Relaxed point defects in Lu6WO12 (R-3)

Each is one defect in a periodic cell, named by the atoms that it adds and removes. Nearby atoms may have rearranged, and its site needn't be the most stable one. Unless it was free, the lattice is the bulk crystal's, which may come from another functional.

Mn in place of one Lu atom (Lu23MnO48W4, charge +4, atomic moments summing to 3.8 μB), loosely relaxed in r2SCAN:
76
Lattice="-4.8001 -8.3141 0 4.8001 -8.3141 0 0 -5.5427 12.1581" pbc="T T T"
Lu 0.803 -13.236 0.206
Lu -2.276 -10.679 0.172
Lu 1.415 -9.32 0.187
O -1.247 -12.624 0.584
O 1.948 -11.359 0.585
O -0.763 -9.231 0.588
O 3.174 -7.978 1.032
O 0.488 -1.562 1.022
O -3.782 -7.11 1.123
O -0.994 -6.796 1.972
O 1.604 -5.848 2.011
O -0.597 -4.002 2.035
O 0.663 -12.946 2.443
O -2.043 -10.761 2.406
O 1.178 -9.488 2.436
Lu 2.185 -11.422 2.838
Lu -1.527 -12.799 2.878
Lu -0.875 -8.95 2.882
W -0.044 -5.544 3.033
Lu 2.505 -7.918 3.159
Lu 1.282 -14.838 3.328
Lu -4.031 -10.399 3.252
O 3.519 -9.848 3.664
O -2.874 -8.516 3.737
O -0.914 -14.699 3.983
O 0.62 -7.026 4.105
O -1.666 -5.374 4.093
O 1.049 -4.282 4.057
O -1.031 -11.975 4.873
O 1.642 -11.475 5.058
O -0.477 -9.379 5.1
O -4.056 -10.204 5.497
O 2.942 -8.07 5.585
O 0.865 -15.027 5.67
Mn -0.894 -15.003 5.904
Lu 3.362 -10.209 5.927
Lu -2.528 -8.775 5.946
W 0.014 -11.116 6.075
Lu -3.332 -12.094 6.22
Lu 0.687 -7.789 6.175
Lu 2.481 -13.498 6.303
O -2.141 -13.959 6.476
O -1.294 -7.104 6.621
O 4.073 -12.117 6.655
O 1.174 -9.796 7.035
O -1.611 -10.711 7.088
O 0.533 -12.483 7.214
O -0.582 -15.331 7.812
O -1.024 -17.974 8.091
O 1.679 -16.964 8.142
O -3.506 -12.371 8.446
O 0.819 -7.319 8.357
O 2.825 -13.6 8.522
Lu -2.417 -14.27 8.885
Lu 4.04 -11.792 8.925
Lu -1.357 -7.296 8.88
W 0.031 -16.688 9.101
Lu 1.499 -9.307 9.234
Lu -2.216 -10.736 9.293
Lu 0.886 -13.119 9.354
O -1.187 -12.678 9.71
O 2.046 -11.328 9.747
O -0.683 -9.238 9.718
O 0.544 -18.198 10.141
O -1.615 -16.274 10.08
O 0.944 -15.346 10.105
O -0.49 -20.608 11.141
O 3.709 -15.067 11.108
O -3.189 -14.162 11.124
O 0.758 -12.908 11.576
O -1.986 -10.817 11.556
O 1.231 -9.495 11.554
Lu -1.419 -12.84 11.951
Lu 2.272 -11.446 11.974
Lu -0.83 -8.942 11.969
W -4.79 -13.86 12.151

Mn in place of one Lu atom (Lu23MnO48W4, charge +2, atomic moments summing to 1.9 μB), loosely relaxed in r2SCAN:
76
Lattice="-4.8001 -8.3141 0 4.8001 -8.3141 0 0 -5.5427 12.1581" pbc="T T T"
W -4.787 -8.32 0.005
Lu -2.263 -10.733 0.206
Lu 1.387 -9.314 0.208
Lu 0.825 -13.23 0.256
O -1.205 -12.63 0.619
O 1.952 -11.349 0.61
O -0.777 -9.241 0.594
O 0.511 -1.548 1.043
O 3.186 -8.007 1.057
O -3.797 -7.106 1.152
O -0.989 -6.8 1.986
O 1.607 -5.838 2.021
O -0.594 -4.008 2.05
O -2.041 -10.792 2.439
O 0.714 -12.953 2.498
O 1.17 -9.478 2.458
Lu 2.191 -11.397 2.829
Lu -0.884 -8.97 2.85
Lu -1.484 -12.814 2.863
W -0.031 -5.547 3.042
Lu 2.516 -7.94 3.168
Lu 1.294 -14.845 3.349
Lu -4.024 -10.417 3.267
O 3.532 -9.848 3.685
O -2.866 -8.531 3.749
O -0.906 -14.708 3.997
O 0.644 -7.022 4.124
O -1.647 -5.402 4.123
O 1.039 -4.285 4.081
O -1.026 -11.978 4.882
O 1.644 -11.473 5.069
O -0.465 -9.38 5.106
O -4.043 -10.209 5.515
O 2.944 -8.081 5.594
O 0.867 -15.035 5.688
Mn -0.899 -15.009 5.923
Lu 3.374 -10.214 5.919
Lu -2.51 -8.788 5.944
W 0.018 -11.113 6.084
Lu -3.339 -12.098 6.24
Lu 0.696 -7.783 6.196
Lu 2.477 -13.499 6.316
O -2.19 -13.986 6.464
O 4.058 -12.117 6.642
O -1.293 -7.107 6.623
O -1.611 -10.714 7.093
O 1.167 -9.795 7.055
O 0.531 -12.483 7.224
O -0.614 -15.319 7.818
O -0.988 -17.978 8.067
O 1.647 -16.942 8.111
O -3.52 -12.376 8.438
O 0.797 -7.311 8.37
O 2.824 -13.588 8.518
Lu -2.427 -14.26 8.899
Lu 4.038 -11.794 8.922
Lu -1.394 -7.294 8.889
W 0.024 -16.702 9.106
Lu -2.219 -10.776 9.321
Lu 1.43 -9.291 9.292
Lu 0.903 -13.105 9.394
O -1.171 -12.692 9.708
O 2.051 -11.298 9.729
O -0.747 -9.23 9.683
O -1.616 -16.28 10.075
O 0.963 -15.351 10.092
O 0.543 -18.19 10.154
O -0.502 -20.615 11.148
O 3.722 -15.071 11.111
O -3.198 -14.14 11.119
O 1.204 -9.485 11.547
O 0.793 -12.898 11.588
O -1.985 -10.831 11.553
Lu -1.375 -12.853 11.941
Lu -0.843 -8.966 11.935
Lu 2.271 -11.382 11.96

Mn in place of one Lu atom (Lu23MnO48W4, atomic moments summing to 3.8 μB), loosely relaxed in r2SCAN:
76
Lattice="-4.8001 -8.3141 0 4.8001 -8.3141 0 0 -5.5427 12.1581" pbc="T T T"
W -4.787 -8.311 0.008
Lu 0.827 -13.227 0.236
Lu -2.246 -10.736 0.204
Lu 1.42 -9.302 0.222
O -1.202 -12.641 0.6
O 1.949 -11.351 0.594
O -0.76 -9.24 0.582
O 0.546 -1.547 1.029
O 3.207 -8.005 1.068
O -3.791 -7.094 1.125
O -0.995 -6.788 1.935
O 1.614 -5.827 2.004
O -0.593 -4.023 1.995
O -1.983 -10.799 2.43
O 0.724 -12.953 2.472
O 1.196 -9.495 2.454
Lu 2.214 -11.421 2.825
Lu -0.844 -8.946 2.846
Lu -1.464 -12.834 2.866
W -0.03 -5.556 3.017
Lu -3.968 -10.423 3.258
Lu 2.531 -7.973 3.277
Lu 1.288 -14.844 3.371
O 3.592 -9.908 3.604
O -2.838 -8.538 3.673
O -0.873 -14.703 3.921
O 0.549 -7.055 4.071
O -1.648 -5.336 4.083
O 1.039 -4.294 4.053
O -1.062 -12.044 4.933
O 1.625 -11.414 5.05
O -0.481 -9.403 5.092
O -4.011 -10.196 5.482
O 2.764 -8.182 5.463
O 1.025 -15.091 5.609
Mn -0.837 -14.874 5.927
Lu 3.398 -10.155 5.852
Lu -2.529 -8.7 5.902
W 0 -11.076 6.087
Lu -3.327 -12.138 6.242
Lu 0.803 -7.705 6.247
Lu 2.484 -13.506 6.304
O -2.562 -14.162 6.54
O 4.061 -12.098 6.644
O -1.251 -7.088 6.648
O -1.616 -10.746 7.115
O 1.073 -9.796 7.129
O 0.562 -12.489 7.196
O -0.541 -15.205 7.877
O -1.006 -17.918 8.045
O 1.648 -16.941 8.104
O 2.824 -13.587 8.527
O -3.548 -12.332 8.465
O 0.774 -7.334 8.479
Lu -2.463 -14.226 8.816
Lu 4.013 -11.76 8.882
Lu -1.391 -7.296 8.882
W 0.014 -16.65 9.086
Lu -2.25 -10.752 9.311
Lu 1.413 -9.292 9.308
Lu 0.881 -13.125 9.358
O -1.186 -12.68 9.688
O 2.032 -11.307 9.723
O -0.764 -9.235 9.702
O 0.537 -18.17 10.142
O -1.611 -16.287 10.087
O 0.984 -15.356 10.125
O -0.517 -20.62 11.127
O 3.713 -15.078 11.124
O -3.202 -14.129 11.113
O -1.988 -10.836 11.547
O 0.792 -12.906 11.568
O 1.207 -9.49 11.559
Lu -1.386 -12.865 11.909
Lu -0.843 -8.967 11.935
Lu 2.269 -11.394 11.952

Mn in place of one Lu atom (Lu23MnO48W4, charge -2), loosely relaxed in r2SCAN:
76
Lattice="-4.8001 -8.3141 0 4.8001 -8.3141 0 0 -5.5427 12.1581" pbc="T T T"
W -4.785 -8.303 0.008
Lu 0.827 -13.203 0.191
Lu -2.239 -10.726 0.195
Lu 1.422 -9.3 0.194
O -1.2 -12.629 0.611
O 1.956 -11.341 0.589
O -0.757 -9.23 0.577
O 0.56 -1.545 1.033
O 3.188 -8.008 1.058
O -3.785 -7.059 1.1
O -1.016 -6.78 1.929
O 1.618 -5.828 2.002
O -0.59 -3.99 1.993
O -1.974 -10.789 2.434
O 1.189 -9.495 2.448
O 0.732 -12.919 2.467
Lu 2.227 -11.411 2.841
Lu -1.45 -12.841 2.887
Lu -0.846 -8.929 2.854
W -0.034 -5.545 3.013
Lu -3.962 -10.419 3.26
Lu 2.524 -7.951 3.277
Lu 1.271 -14.824 3.364
O 3.603 -9.882 3.606
O -2.85 -8.525 3.654
O -0.858 -14.74 3.822
O 1.064 -4.288 4.043
O 0.508 -7.064 4.058
O -1.655 -5.277 4.071
O -1.033 -12.051 4.934
O 1.644 -11.361 5.066
O -0.527 -9.387 5.104
O -3.989 -10.196 5.478
O 2.724 -8.141 5.451
O 1.064 -15.029 5.576
Mn -0.836 -14.998 5.923
Lu 3.427 -10.094 5.885
Lu -2.583 -8.622 5.906
W -0.006 -11.052 6.099
Lu -3.309 -12.162 6.246
Lu 2.479 -13.469 6.299
Lu 0.782 -7.663 6.264
O -2.662 -14.191 6.543
O 4.074 -12.07 6.634
O -1.261 -7.058 6.665
O -1.603 -10.791 7.132
O 1.05 -9.753 7.14
O 0.59 -12.47 7.207
O -0.545 -15.393 7.701
O -1.069 -17.97 8.078
O 1.714 -17.013 8.13
O 2.841 -13.562 8.531
O -3.539 -12.336 8.471
O 0.745 -7.317 8.506
Lu -2.453 -14.239 8.767
Lu 4.041 -11.72 8.905
Lu -1.432 -7.294 8.902
W -0.005 -16.605 9.038
Lu -2.279 -10.707 9.304
Lu 1.44 -9.267 9.304
Lu 0.907 -13.085 9.368
O -1.178 -12.706 9.676
O -0.746 -9.235 9.717
O 2.036 -11.287 9.752
O 0.54 -18.24 10.14
O -1.655 -16.225 10.082
O 1.024 -15.288 10.094
O -0.548 -20.62 11.133
O 3.708 -15.093 11.131
O -3.203 -14.116 11.108
O 0.787 -12.881 11.585
O -1.967 -10.831 11.552
O 1.214 -9.482 11.573
Lu -1.397 -12.865 11.892
Lu -0.835 -8.955 11.934
Lu 2.279 -11.387 11.968

Mn in place of one Lu atom (Lu23MnO48W4, charge -1, atomic moments summing to 4.7 μB), loosely relaxed in r2SCAN:
76
Lattice="-4.8001 -8.3141 0 4.8001 -8.3141 0 0 -5.5427 12.1581" pbc="T T T"
Lu 0.833 -13.207 0.224
Lu -2.246 -10.751 0.209
Lu 1.417 -9.313 0.221
O -1.208 -12.662 0.597
O 1.968 -11.349 0.6
O -0.765 -9.246 0.582
O 3.197 -8.027 1.036
O 0.554 -1.542 1.033
O -3.771 -7.082 1.074
O -1.02 -6.789 1.957
O 1.583 -5.822 1.97
O -0.569 -4.008 1.991
O -1.973 -10.814 2.431
O 0.752 -12.926 2.459
O 1.193 -9.516 2.45
Lu 2.241 -11.43 2.835
Lu -0.842 -8.962 2.846
Lu -1.438 -12.867 2.854
W -0.018 -5.551 3.021
Lu 1.316 -14.848 3.325
Lu -3.958 -10.432 3.258
Lu 2.54 -7.987 3.269
O -0.817 -14.789 3.633
O 3.605 -9.91 3.606
O -2.835 -8.555 3.642
O 0.546 -7.052 4.071
O -1.624 -5.275 4.074
O 1.063 -4.302 4.059
O -1.039 -12.116 4.952
O 1.624 -11.384 5.05
O -0.513 -9.425 5.086
O 2.755 -8.157 5.447
O 1.11 -15.049 5.537
O -4.009 -10.183 5.481
Lu 3.399 -10.126 5.848
Mn -0.876 -14.82 5.892
Lu -2.557 -8.639 5.874
W -0.009 -11.076 6.091
Lu 2.48 -13.505 6.29
Lu -3.335 -12.132 6.266
Lu 0.81 -7.679 6.268
O -2.694 -14.15 6.623
O 4.051 -12.067 6.653
O -1.236 -7.087 6.669
O -1.612 -10.775 7.129
O 1.061 -9.786 7.134
O 0.584 -12.477 7.2
O -1.006 -17.881 8.044
O 1.631 -16.944 8.095
O -0.497 -15.097 8.088
O 2.816 -13.591 8.526
O -3.575 -12.3 8.499
O 0.764 -7.35 8.519
Lu -2.506 -14.201 8.839
Lu 3.985 -11.746 8.882
Lu -1.411 -7.305 8.894
W 0.009 -16.621 9.097
Lu 0.845 -13.192 9.341
Lu -2.266 -10.741 9.328
Lu 1.403 -9.303 9.315
O -1.202 -12.664 9.708
O 1.998 -11.328 9.717
O -0.77 -9.243 9.71
O -1.609 -16.345 10.14
O 0.549 -18.176 10.173
O 1.068 -15.399 10.18
O -0.539 -20.643 11.106
O 3.751 -15.099 11.11
O -3.195 -14.139 11.106
O 0.777 -12.923 11.563
O -1.973 -10.832 11.567
O 1.203 -9.506 11.566
Lu -1.403 -12.867 11.922
Lu 2.261 -11.415 11.938
Lu -0.836 -8.963 11.941
W -4.789 -13.855 12.157

Mn in place of one Lu atom (Lu23MnO48W4, charge +1, atomic moments summing to 2.9 μB), loosely relaxed in r2SCAN:
76
Lattice="-4.8001 -8.3141 0 4.8001 -8.3141 0 0 -5.5427 12.1581" pbc="T T T"
W -4.782 -8.317 0.009
Lu -2.251 -10.735 0.209
Lu 1.41 -9.309 0.217
Lu 0.824 -13.23 0.253
O -1.204 -12.635 0.617
O 1.949 -11.354 0.608
O -0.763 -9.242 0.593
O 0.53 -1.548 1.042
O 1.001 -15.415 1.147
O 3.196 -8.003 1.074
O -0.994 -6.79 1.961
O 1.618 -5.84 2.021
O -0.591 -4.016 2.031
O -2.007 -10.794 2.443
O 0.719 -12.956 2.496
O 1.192 -9.484 2.461
Lu 2.208 -11.41 2.832
Lu -1.475 -12.817 2.872
Lu -0.857 -8.954 2.852
W -0.027 -5.557 3.038
Lu 2.53 -7.951 3.217
Lu -3.994 -10.417 3.268
Lu 1.296 -14.846 3.375
O 3.559 -9.869 3.661
O -2.847 -8.537 3.708
O -0.895 -14.695 3.982
O 0.6 -7.053 4.093
O -1.641 -5.378 4.113
O 1.042 -4.292 4.067
O -1.051 -12.023 4.929
O 1.633 -11.442 5.06
O -0.468 -9.389 5.104
O -4.02 -10.209 5.503
O 0.952 -15.086 5.644
O 2.917 -8.088 5.562
Mn -0.884 -14.956 5.912
Lu 3.391 -10.188 5.897
Lu -2.524 -8.729 5.923
W 0.009 -11.081 6.087
Lu -3.32 -12.131 6.24
Lu 0.77 -7.711 6.243
Lu 2.472 -13.512 6.315
O -2.49 -14.164 6.497
O 4.055 -12.108 6.64
O -1.259 -7.094 6.644
O -1.604 -10.724 7.113
O 1.142 -9.78 7.082
O 0.549 -12.476 7.215
O -0.579 -15.258 7.833
O -0.994 -17.948 8.057
O 1.648 -16.94 8.111
O -3.533 -12.355 8.447
O 2.823 -13.589 8.526
O 0.774 -7.329 8.453
Lu -2.444 -14.247 8.837
Lu 4.026 -11.78 8.902
Lu -1.393 -7.298 8.895
W 0.02 -16.675 9.095
Lu -2.237 -10.767 9.319
Lu 1.419 -9.294 9.304
Lu 0.889 -13.113 9.375
O -1.184 -12.692 9.698
O 2.044 -11.305 9.729
O -0.759 -9.239 9.702
O 0.539 -18.177 10.15
O -1.616 -16.281 10.076
O 0.966 -15.35 10.108
O -0.509 -20.619 11.14
O 3.711 -15.075 11.129
O -3.203 -14.136 11.121
O 0.794 -12.902 11.579
O -1.99 -10.839 11.554
O 1.206 -9.488 11.559
Lu -1.379 -12.865 11.924
Lu -0.845 -8.972 11.943
Lu 2.273 -11.389 11.961

Mg in place of one Lu atom (Lu23MgO48W4, charge -1), relaxed in r2SCAN:
76
Lattice="-4.8001 -8.3141 0 4.8001 -8.3141 0 0 -5.5427 12.1581" pbc="T T T"
W -4.787 -8.316 -0.001
Lu 0.831 -13.211 0.219
Lu -2.247 -10.748 0.212
Lu 1.41 -9.313 0.231
O -1.208 -12.658 0.597
O 1.967 -11.349 0.596
O -0.768 -9.243 0.59
O 3.199 -8.033 1.045
O 0.553 -1.541 1.038
O -3.771 -7.082 1.076
O -1.016 -6.786 1.951
O 1.585 -5.818 1.973
O -0.571 -4.01 1.988
O -1.976 -10.809 2.438
O 0.744 -12.93 2.454
O 1.19 -9.518 2.456
Lu 2.236 -11.434 2.835
Lu -1.444 -12.861 2.853
Lu -0.844 -8.955 2.853
W -0.022 -5.551 3.018
Lu 1.292 -14.84 3.344
Lu -3.96 -10.43 3.267
Lu 2.543 -7.992 3.275
O 3.6 -9.916 3.61
O -2.843 -8.544 3.644
O -0.842 -14.768 3.686
O 0.543 -7.061 4.065
O -1.627 -5.279 4.072
O 1.058 -4.304 4.06
O -1.025 -12.151 4.964
O 1.626 -11.394 5.049
O -0.525 -9.441 5.086
O -4.011 -10.176 5.486
O 2.785 -8.143 5.454
O 1.081 -15.035 5.55
Mg -0.9 -14.823 5.832
Lu 3.388 -10.124 5.858
Lu -2.579 -8.615 5.875
W -0.013 -11.079 6.089
Lu 2.476 -13.507 6.292
Lu -3.345 -12.13 6.269
Lu 0.835 -7.664 6.264
O -2.667 -14.139 6.606
O 4.051 -12.069 6.659
O -1.224 -7.086 6.661
O -1.605 -10.784 7.134
O 1.081 -9.787 7.118
O 0.588 -12.476 7.209
O -0.498 -15.127 8.043
O -1.013 -17.886 8.055
O 1.64 -16.94 8.102
O 2.82 -13.597 8.531
O -3.572 -12.305 8.499
O 0.78 -7.351 8.512
Lu -2.489 -14.2 8.817
Lu 3.99 -11.746 8.886
Lu -1.389 -7.306 8.883
W 0.007 -16.614 9.096
Lu 0.853 -13.184 9.346
Lu -2.263 -10.741 9.324
Lu 1.414 -9.303 9.308
O -1.197 -12.668 9.704
O 2.001 -11.328 9.719
O -0.761 -9.245 9.703
O -1.601 -16.34 10.144
O 0.549 -18.184 10.16
O 1.041 -15.398 10.186
O -0.541 -20.641 11.113
O 3.755 -15.097 11.105
O -3.196 -14.142 11.107
O 0.779 -12.922 11.567
O -1.973 -10.833 11.561
O 1.204 -9.502 11.563
Lu -1.405 -12.869 11.918
Lu 2.259 -11.412 11.94
Lu -0.837 -8.965 11.935

Mg in place of one Lu atom (Lu23MgO48W4, charge +1), loosely relaxed in r2SCAN:
76
Lattice="-4.8001 -8.3141 0 4.8001 -8.3141 0 0 -5.5427 12.1581" pbc="T T T"
Lu 0.834 -13.19 0.179
Lu -2.243 -10.735 0.224
Lu 1.419 -9.296 0.223
O -1.194 -12.641 0.623
O 1.987 -11.332 0.596
O -0.749 -9.243 0.615
O -3.675 -7.057 0.982
O 3.259 -8.005 1.089
O 0.578 -1.495 1.077
O -1.039 -6.782 1.996
O -0.518 -4.08 1.951
O 1.749 -5.869 2.118
O 0.813 -12.948 2.438
O -1.941 -10.829 2.485
O 1.256 -9.485 2.469
Lu 2.286 -11.415 2.8
Lu -1.326 -12.821 2.858
Lu -0.786 -8.961 2.86
Lu 1.681 -14.858 3.052
W 0.064 -5.521 3.061
Lu -3.93 -10.37 3.288
Lu 2.569 -7.984 3.278
O 3.616 -9.904 3.63
O -0.49 -14.841 3.85
O -2.767 -8.54 3.751
O 0.537 -7.098 4.052
O -1.558 -5.272 4.103
O 1.023 -4.276 4.102
O 0.532 -14.779 5.007
O -1.056 -12.203 5
O 1.626 -11.431 5.036
O -0.457 -9.503 5.062
O -4.055 -10.181 5.508
O 2.733 -8.096 5.46
Lu 3.375 -10.084 5.87
Lu -2.426 -8.906 5.947
Mg -1.086 -14.808 6.122
W 0.031 -11.138 6.07
Lu 2.475 -13.442 6.262
Lu -3.399 -12.136 6.311
Lu 0.747 -7.674 6.257
O -1.413 -7.099 6.555
O -2.819 -14.147 6.65
O 3.987 -12.061 6.653
O -1.64 -10.752 7.086
O 1.051 -9.832 7.125
O 0.562 -12.539 7.193
O -0.536 -15.116 8.029
O -1.043 -17.876 8.061
O 1.597 -16.936 8.072
O 2.797 -13.583 8.498
O -3.606 -12.29 8.515
O 0.689 -7.358 8.477
Lu -2.563 -14.211 8.879
Lu 3.956 -11.74 8.907
Lu -1.472 -7.299 8.878
W -0.015 -16.625 9.11
Lu -2.26 -10.758 9.322
Lu 1.382 -9.294 9.312
Lu 0.838 -13.173 9.372
O -1.22 -12.683 9.704
O 1.981 -11.318 9.738
O -0.792 -9.231 9.697
O -1.617 -16.319 10.137
O 0.536 -18.16 10.153
O 1.046 -15.385 10.161
O -0.548 -20.63 11.126
O 3.742 -15.078 11.108
O -3.201 -14.184 11.102
O -1.971 -10.827 11.544
O 0.782 -12.901 11.599
O 1.212 -9.486 11.573
Lu -1.424 -12.868 11.932
Lu -0.841 -8.99 11.909
Lu 2.263 -11.389 11.957
W 0.002 -5.559 12.133

Mg in place of one Lu atom (Lu23MgO48W4, atomic moments summing to 0.9 μB), loosely relaxed in r2SCAN:
76
Lattice="-4.8001 -8.3141 0 4.8001 -8.3141 0 0 -5.5427 12.1581" pbc="T T T"
W -4.788 -8.32 -0.001
Lu 0.831 -13.215 0.214
Lu -2.249 -10.75 0.21
Lu 1.41 -9.315 0.228
O -1.208 -12.66 0.6
O 1.963 -11.354 0.603
O -0.769 -9.247 0.594
O 3.197 -8.029 1.044
O 0.544 -1.546 1.039
O -3.768 -7.089 1.073
O -1.031 -6.787 1.965
O 1.585 -5.829 1.98
O -0.564 -3.999 2.006
O -1.986 -10.816 2.442
O 0.749 -12.936 2.463
O 1.192 -9.511 2.462
Lu -1.441 -12.866 2.849
Lu 2.232 -11.428 2.835
Lu -0.849 -8.963 2.852
W -0.023 -5.557 3.021
Lu -3.979 -10.455 3.248
Lu 1.317 -14.853 3.326
Lu 2.543 -7.973 3.254
O 3.589 -9.9 3.643
O -0.828 -14.77 3.693
O -2.859 -8.569 3.66
O 0.552 -7.06 4.074
O -1.625 -5.286 4.078
O 1.059 -4.307 4.066
O -1.041 -12.136 4.958
O 1.624 -11.405 5.051
O -0.517 -9.432 5.098
O 1.097 -15.041 5.546
O -4.024 -10.197 5.504
O 2.793 -8.132 5.473
Mg -0.866 -14.822 5.864
Lu 3.355 -10.126 5.884
Lu -2.58 -8.629 5.886
W -0.013 -11.088 6.089
Lu -3.313 -12.142 6.249
Lu 2.473 -13.512 6.278
Lu 0.801 -7.695 6.258
O -2.666 -14.161 6.585
O 4.055 -12.055 6.641
O -1.235 -7.093 6.658
O -1.605 -10.784 7.131
O 1.102 -9.801 7.108
O 0.572 -12.494 7.197
O -0.508 -15.143 8.021
O -1.012 -17.894 8.054
O 1.639 -16.941 8.099
O 2.835 -13.582 8.508
O -3.568 -12.323 8.472
O 0.768 -7.359 8.495
Lu -2.491 -14.22 8.828
Lu 4.006 -11.732 8.912
Lu -1.404 -7.304 8.898
W 0.007 -16.615 9.095
Lu 0.858 -13.181 9.343
Lu -2.261 -10.749 9.323
Lu 1.41 -9.306 9.311
O -1.2 -12.68 9.697
O 2.007 -11.33 9.713
O -0.767 -9.246 9.699
O 0.543 -18.196 10.147
O -1.602 -16.334 10.136
O 1.047 -15.396 10.17
O -0.538 -20.642 11.113
O 3.744 -15.099 11.108
O -3.202 -14.15 11.102
O 0.777 -12.925 11.561
O -1.973 -10.835 11.557
O 1.204 -9.506 11.559
Lu -1.407 -12.873 11.92
Lu 2.257 -11.416 11.944
Lu -0.838 -8.969 11.941
